Relaxed structures: amorphous Co70B22Mo8

A learned potential made each cell by melting and quenching, and DFT then relaxed it at 0 K.

A cell of the glass, with its volume free (22 B, 70 Co and 8 Mo atoms), relaxed in r2SCAN:
100
Lattice="10 0 0 0 10 0 0 0 10" pbc="T T T"
B 0.445 3.359 0.038
Co 5.825 5.113 0.15
Co 0.469 1.067 0.194
Co 4.05 1.245 0.164
Co 1.71 4.916 0.156
Co 7.191 8.633 0.549
Co 9.189 4.967 0.589
B 5.821 7.074 0.683
Mo 4.129 8.563 0.716
Co 8.01 0.956 0.817
B 8.714 7.274 0.85
Co 2.16 2.572 0.863
Co 7.386 3.631 0.916
Co 9.74 8.967 0.882
Co 5.071 3.094 1.443
Co 1.936 7.066 1.401
Co 5.751 0.494 1.53
Co 9.528 2.673 1.659
Co 7.346 6.285 1.776
Mo 2.075 9.868 1.849
Co 4.579 6.125 1.99
Co 3.284 4.301 2.342
Co 9.871 6.459 2.331
Co 0.966 4.327 2.414
Co 9.548 0.523 2.72
B 1.299 2.09 2.715
Mo 5.924 8.138 2.811
B 4.202 9.553 2.756
Mo 3.585 1.68 2.866
Mo 7.111 2.217 2.859
Co 8.508 4.476 2.882
B 7.351 9.992 2.864
Co 6.123 4.777 3.024
Co 8.479 8.296 3.006
Co 3.335 7.676 3.174
Co 0.92 8.541 3.701
Co 1.839 5.96 3.896
Co 5.582 0.403 4.048
Co 5.049 3.19 4.153
B 9.657 7.047 4.242
Mo 9.698 2.563 4.307
Co 2.203 3.339 4.338
Co 7.686 6.337 4.391
Co 1.604 0.956 4.497
B 9.822 0.105 4.628
Co 5.177 6.745 4.605
Co 3.281 9.359 4.678
Co 9.626 5.078 4.805
Co 7.901 0.768 4.858
Co 3.755 4.99 4.93
Co 7.459 3.395 4.95
B 6.144 5.011 5.055
B 3.235 7.123 5.24
Co 6.787 8.502 5.159
B 6.174 1.915 5.34
Co 4.017 1.631 5.447
Co 9.04 8.506 5.522
B 1.094 9.307 5.714
Co 1.006 7.049 5.767
B 1.232 2.484 6.054
B 7.733 4.874 6.181
Co 1.327 4.754 6.342
Co 9.843 0.95 6.512
Co 4.916 8.121 6.515
B 3.962 9.937 6.46
Co 5.957 0.24 6.553
Co 3.048 3.313 6.729
Co 9.248 3.495 6.702
Co 6.442 6.29 6.71
Mo 5.531 3.723 6.76
Co 2.601 8.359 6.769
B 8.03 9.983 6.756
Co 2.238 0.793 6.993
Co 8.981 6.347 6.965
Co 7.504 1.981 7.158
Co 3.815 5.937 7.177
Co 7.456 8.32 7.629
Co 0.128 8.555 7.636
Co 4.499 1.683 7.817
Co 1.688 6.588 8.046
B 2.242 4.68 8.162
B 0.736 0.508 8.339
Co 1.205 2.659 8.253
Co 7.49 4.4 8.269
B 5.47 5.365 8.269
Co 0.015 4.823 8.446
Co 4.003 9.528 8.406
B 3.385 7.661 8.523
Co 8.698 0.206 8.69
Co 5.463 7.388 8.723
Co 6.205 0.157 9.018
B 2.339 0.981 9.139
Co 8.79 2.631 9.176
Mo 3.931 3.704 9.176
Co 7.693 6.463 9.221
B 8.782 8.219 9.195
Co 6.234 2.463 9.313
Co 1.807 8.894 9.355
Co 0.27 6.926 9.672
Co 3.626 6.145 9.765

A cell of the glass, with its volume free (22 B, 70 Co and 8 Mo atoms), relaxed in r2SCAN:
100
Lattice="10.007 0 0 0 10.007 0 0 0 10.007" pbc="T T T"
B 5.638 6.06 0.107
Co 7.53 3.549 0.233
Co 1.266 0.245 0.57
Co 9.92 4.356 0.604
Co 4.772 7.844 0.613
Co 3.757 0.007 0.776
Co 7.299 7.184 0.801
Co 2.162 7.321 0.855
B 8.457 0.227 1.022
Co 9.692 6.744 1.063
B 7.515 1.752 1.233
B 1.531 3.176 1.221
B 8.26 5.357 1.408
Co 4.007 5.733 1.378
B 4.299 1.719 1.572
Co 9.752 2.024 1.605
B 0.553 8.62 1.6
Co 6.283 4.999 1.694
Mo 6.202 9.784 1.665
Co 3.456 3.55 1.86
Co 1.725 5.278 1.925
Co 2.26 1.45 2.267
Co 8.618 8.656 2.336
Co 5.916 2.396 2.448
B 4.382 8.661 2.466
Co 2.414 8.99 2.518
Co 5.499 7.015 2.737
Mo 8.14 3.56 2.857
Co 8.005 0.914 3.031
Co 9.821 5.176 3.009
Co 0.641 7.381 3.149
Co 0.416 0.045 3.292
Co 4.272 0.518 3.329
Co 3.062 6.751 3.281
Co 1.317 3.351 3.426
Mo 7.833 6.511 3.473
B 3.501 2.703 3.575
B 2.963 4.673 3.573
Co 5.009 4.624 3.697
B 6.175 0.96 3.992
Co 6.505 8.846 3.954
B 2.235 9.664 4.357
Co 9.641 1.954 4.504
B 6.962 4.821 4.612
Co 4.03 8.401 4.564
B 9.728 6.418 4.671
Co 2.317 1.561 4.801
Co 4.858 2.301 4.929
Co 7.065 2.703 4.879
Co 1.448 5.36 4.924
Co 5.835 6.69 5.076
Co 9.04 8.337 5.052
Co 1.621 7.834 5.181
Co 7.773 0.334 5.271
Mo 9.124 4.286 5.347
Co 3.717 6.009 5.447
Co 3.116 3.729 5.493
B 1.107 3.15 5.604
Co 0.509 0.142 5.715
Co 5.291 0.035 5.762
Co 5.611 4.378 6.061
B 3.808 1.357 6.243
B 8.291 1.949 6.262
Co 6.973 8.369 6.411
Co 2.721 9.664 6.377
Co 7.482 5.918 6.583
Co 9.863 6.429 6.642
Co 4.439 8.037 6.921
Co 9.954 2.289 7.1
B 5.115 6.168 7.103
Co 2.328 6.681 7.141
Co 2.331 2.177 7.263
Co 8.819 9.894 7.33
Co 6.715 1.144 7.425
Co 0.683 8.426 7.387
Co 4.807 2.681 7.544
Co 7.792 3.484 7.462
Mo 1.022 4.487 7.568
Co 3.569 4.585 7.643
B 5.841 9.299 7.802
Co 4.23 0.421 8.053
Co 8.487 7.679 8.15
Co 1.043 0.475 8.253
Co 6.116 4.952 8.366
Co 6.141 7.36 8.562
B 6.424 2.872 8.686
B 9.293 3.628 8.749
Co 8.541 5.53 8.91
Mo 2.784 8.652 8.854
Co 3.875 6.399 8.962
Co 0.812 6.629 9.023
Mo 8.602 1.488 9.195
Co 7.233 9.444 9.337
Co 0.859 2.545 9.381
B 5.235 9.405 9.499
Mo 3.129 2.17 9.673
Co 2.371 4.659 9.794
Co 9.577 8.881 9.815
Co 5.737 1.537 9.947
Co 4.886 3.934 9.966

A cell of the glass, with its volume free (22 B, 70 Co and 8 Mo atoms), relaxed in r2SCAN:
100
Lattice="9.9918 0 0 0 9.9918 0 0 0 9.9918" pbc="T T T"
Co 2.733 0.011 0.1
Co 6.714 0.324 0.293
B 2.725 5.408 0.346
Co 7.553 8.082 0.269
B 8.13 3.429 0.485
Co 8.643 6.103 0.463
B 8.329 1.556 0.7
B 1.86 2.008 0.67
B 6.545 6.191 0.757
B 8.499 9.723 1.021
Co 0.327 0.628 1.076
B 3.813 2.088 1.134
Co 9.964 4.155 1.246
B 3.706 8.514 1.163
Mo 6.183 2.452 1.419
Co 4.752 0.284 1.716
Co 4.855 4.704 1.714
Co 5.45 7.58 1.7
Co 2.517 3.65 1.831
Mo 0.905 6.395 1.807
Co 7.377 4.632 1.896
Co 3.32 6.558 1.983
Co 1.747 8.72 2.069
B 0.835 2.376 2.167
Co 9.38 8.425 2.203
Co 2.502 1.021 2.387
Co 6.865 9.181 2.462
Co 8.137 0.96 2.697
Co 7.635 6.909 2.684
B 9.055 5.169 2.753
Co 9.082 3.015 3.132
B 6.079 3.916 3.244
Co 3.73 8.686 3.219
B 6.018 0.963 3.257
Co 0.403 0.42 3.417
Mo 4.298 2.491 3.531
Co 5.617 5.88 3.516
Co 0.93 4.582 3.551
Co 3.259 4.864 3.757
B 4.005 6.895 3.96
B 0.488 8.431 3.988
Co 1.546 2.446 4.126
Co 9.584 6.517 4.095
Co 1.997 7.067 4.146
Co 6.944 2.511 4.328
Co 7.644 4.879 4.32
Co 5.91 8.059 4.284
Co 8.415 8.714 4.395
Co 4.555 0.212 4.676
B 7.632 6.873 4.788
Co 2.133 9.591 4.929
Co 9.031 1.324 5.011
Co 6.813 0.277 5.071
Co 5.285 4.22 5.166
B 0.161 9.711 5.449
B 3.127 1.458 5.454
Mo 9.395 3.636 5.544
Co 3.852 8.109 5.592
Co 2.875 3.538 5.787
Co 1.239 5.424 5.756
Co 3.595 5.854 5.828
Co 6.147 6.256 6.033
Co 0.133 7.745 6.001
Co 1.253 1.478 6.279
B 7.474 1.857 6.277
Mo 5.165 2.069 6.412
Co 8.581 5.852 6.388
B 7.812 7.689 6.497
Co 5.943 8.606 6.671
Co 8.497 9.564 6.696
Co 7.103 3.868 6.891
Co 2.009 7.443 7.326
Mo 3.537 9.956 7.328
Co 9.115 1.903 7.409
B 0.375 5.982 7.41
Co 1.001 3.581 7.455
Co 4.891 4.694 7.538
Co 0.796 9.469 7.582
Co 4.34 7.12 7.677
Co 6.537 0.514 7.785
Co 3.241 2.611 7.887
Co 2.7 5.255 8.056
Co 9.142 7.494 8.217
Co 6.811 6.559 8.322
B 7.354 8.652 8.271
B 5.495 3.028 8.497
Mo 8.915 4.557 8.512
Co 1.503 1.346 8.696
Co 8.805 0.069 9.03
Co 7.317 2.311 8.979
Co 4.749 1.341 9.347
Mo 5.125 8.771 9.324
Co 0.808 6.016 9.373
Co 9.731 2.438 9.6
Co 1.661 3.779 9.621
Co 6.489 4.519 9.574
Co 2.651 7.551 9.707
Co 4.055 3.722 9.791
Co 4.632 6.134 9.78
Co 0.418 8.428 9.979

A cell of the glass, with its volume free (22 B, 70 Co and 8 Mo atoms), relaxed in r2SCAN:
100
Lattice="10.0092 0 0 0 10.0092 0 0 0 10.0092" pbc="T T T"
Co 4.764 9.144 0.095
Co 5.404 6.777 0.33
Co 3.732 5.023 0.364
Co 6.299 2.251 0.5
Co 8.334 3.208 0.484
Co 9.442 5.524 0.509
B 0.499 9.989 0.562
B 4.434 3.104 0.651
Co 2.518 2.698 1.01
Co 3.097 7.213 1.009
Co 2.554 9.832 1.012
B 6.099 0.427 1.125
Co 6.892 8.619 1.173
Co 8.157 0.801 1.381
Mo 6.076 4.488 1.358
B 8.654 7.356 1.388
Mo 0.748 7.685 1.375
Co 0.335 1.878 1.502
Co 1.67 4.9 1.469
B 9.874 3.975 1.744
Co 4.448 1.3 1.758
B 8.165 4.664 1.954
Co 7.097 6.505 2.192
Co 4.719 8.283 2.263
Co 4.63 6.072 2.628
Co 0.289 9.831 2.739
Co 6.366 2.382 2.931
Co 2.204 1.286 2.954
Mo 3.98 3.604 3
B 3.791 9.961 3.045
Co 8.731 3.072 3.087
Co 2.468 8.509 3.088
Mo 9.496 5.852 3.173
Co 8.298 8.448 3.178
Co 6.03 9.911 3.153
Co 2.332 6.025 3.313
Co 1.158 3.618 3.439
Co 8.198 0.832 3.688
Mo 6.819 4.819 3.968
Co 6.018 7.47 4.191
Co 0.456 7.85 4.184
Co 4.323 1.436 4.278
B 6.36 1.279 4.622
Co 0.189 1.657 4.605
B 2.497 2.388 4.593
B 2.566 4.388 4.68
B 5.615 3.033 4.775
B 9.598 3.711 4.883
Co 4.432 5.416 4.904
Co 4.313 9.156 4.907
Co 1.927 10.004 4.968
Co 2.516 7.433 5.132
Co 7.681 2.678 5.26
Co 0.877 5.41 5.27
Co 8.253 7.259 5.344
Co 9.274 9.594 5.258
Co 6.89 9.486 5.373
Co 3.876 3.308 5.846
B 6.334 6.085 5.772
Co 8.472 4.978 5.971
Co 1.388 3.096 6.08
Co 4.476 7.245 6.303
B 6.442 7.756 6.268
B 2.491 4.783 6.443
Co 5.629 1.519 6.453
Co 6.162 4.208 6.555
B 9.774 6.417 6.628
Co 0.478 8.286 6.616
Co 3.158 1.256 6.917
Co 2.754 8.907 6.945
Co 0.684 0.717 6.982
Co 8.026 0.741 7.036
Co 9.137 2.823 7.012
Co 1.973 6.578 7.274
Co 4.137 5.314 7.53
B 8.213 6.372 7.503
Mo 5.3 9.323 7.513
B 4.835 3.009 7.557
Co 7.85 8.375 7.642
Co 0.442 4.742 7.654
Co 6.196 6.428 7.885
B 0.855 2.504 7.979
B 9.502 9.466 8.056
Co 7.04 2.471 8.224
Mo 2.796 3.529 8.437
Co 8.125 4.596 8.507
Co 9.797 7.034 8.59
Co 3.713 7.408 8.694
B 3.213 9.666 8.771
Co 5.585 4.184 9.017
Co 1.356 8.802 8.998
Co 9.345 1.317 9.139
Mo 4.539 1.466 9.097
Co 7.021 0.235 9.226
Co 1.788 1.223 9.247
B 6.406 8.259 9.164
Co 1.704 5.973 9.468
Co 0.556 3.539 9.726
Co 7.681 6.766 9.66
Co 8.929 8.9 9.933
